Relaxed point defects in Cs16K2Ti4O17 (P-1)

Each is one defect in a periodic cell, named by the atoms that it adds and removes. Nearby atoms may have rearranged, and its site needn't be the most stable one. Unless it was free, the lattice is the bulk crystal's, which may come from another functional.

One interstitial O atom (Cs32K4O35Ti8), relaxed in r2SCAN with the lattice free:
79
Lattice="-3.0207 8.187 -10.5506 -11.7668 6.9394 0.0105 9.5916 -2.4469 21.1128" pbc="T T T"
O -8.639 11.264 -9.966
O -3.831 8.633 -7.5
Cs -2.641 5.788 -6.845
O -10.292 10.152 -5.97
Cs -11.101 12.849 -5.169
Cs -5.404 7.951 -4.644
O -1.997 6.594 -4.049
Cs -8.431 10.495 -3.684
Ti -3.274 5.543 -3.259
O -8.116 7.56 -3.309
O -2.406 4.21 -2.335
K -6.632 5.471 -2.306
Ti -9.515 7.289 -2.151
O -4.237 6.595 -2.129
Cs -2.531 9.013 -1.656
Cs -0.214 6.084 -1.52
O -10.041 8.945 -1.514
O -8.933 6.249 -0.778
Cs -6.257 8.547 -0.483
Cs -0.957 2.689 -0.027
Cs -9.084 11.248 0.047
Cs -3.766 5.37 0.414
O -1.063 7.703 0.765
O -0.007 4.979 1.547
Cs -9.807 7.825 1.506
Cs -7.399 4.964 1.649
K -3.373 8.621 1.967
O -5.711 7.415 2.07
Ti -0.473 6.667 2.15
O -7.655 9.689 2.394
O 0.986 7.452 2.954
O -1.843 6.46 3.344
Ti -6.712 8.368 3.255
Cs -1.497 3.441 3.706
Cs 2.113 4.631 3.714
O -7.916 7.212 4.009
Cs -4.482 6.041 4.559
O -5.565 8.973 4.579
Cs 1.224 1.005 5.17
Cs -6.371 11.655 5.407
O 0.418 3.687 5.998
Cs -0.665 6.619 6.018
O 2.769 5.448 6.567
Cs -7.26 8.029 6.862
Cs -3.65 9.219 6.871
O -3.304 6.2 7.233
Ti 1.565 4.292 7.321
O -6.133 5.208 7.623
O 2.508 2.971 8.183
Ti -4.675 5.993 8.427
O 0.564 5.245 8.506
K -1.774 4.039 8.61
Cs 2.252 7.695 8.928
O -5.14 7.681 9.03
Cs 4.66 4.835 9.071
O -4.084 4.957 9.812
Cs -1.381 7.29 10.163
Cs 3.937 1.412 10.53
O -1.063 2.236 10.564
Cs -4.19 9.971 10.603
Cs 1.11 4.113 11.059
O 3.786 6.411 11.355
O 4.894 3.715 12.091
Cs -4.933 6.576 12.097
Cs -2.616 3.646 12.233
Ti 4.368 5.371 12.728
O -0.91 6.065 12.706
K 1.484 7.189 12.882
O -2.741 8.45 12.912
Ti -1.873 7.117 13.836
O 2.969 5.1 13.886
Cs 3.284 2.164 14.261
O -3.15 6.066 14.626
Cs 0.257 4.709 15.221
Cs 5.954 -0.189 15.746
O 5.144 2.508 16.547
Cs -2.506 6.872 17.421
O -1.316 4.026 18.076
O 3.492 1.396 20.543
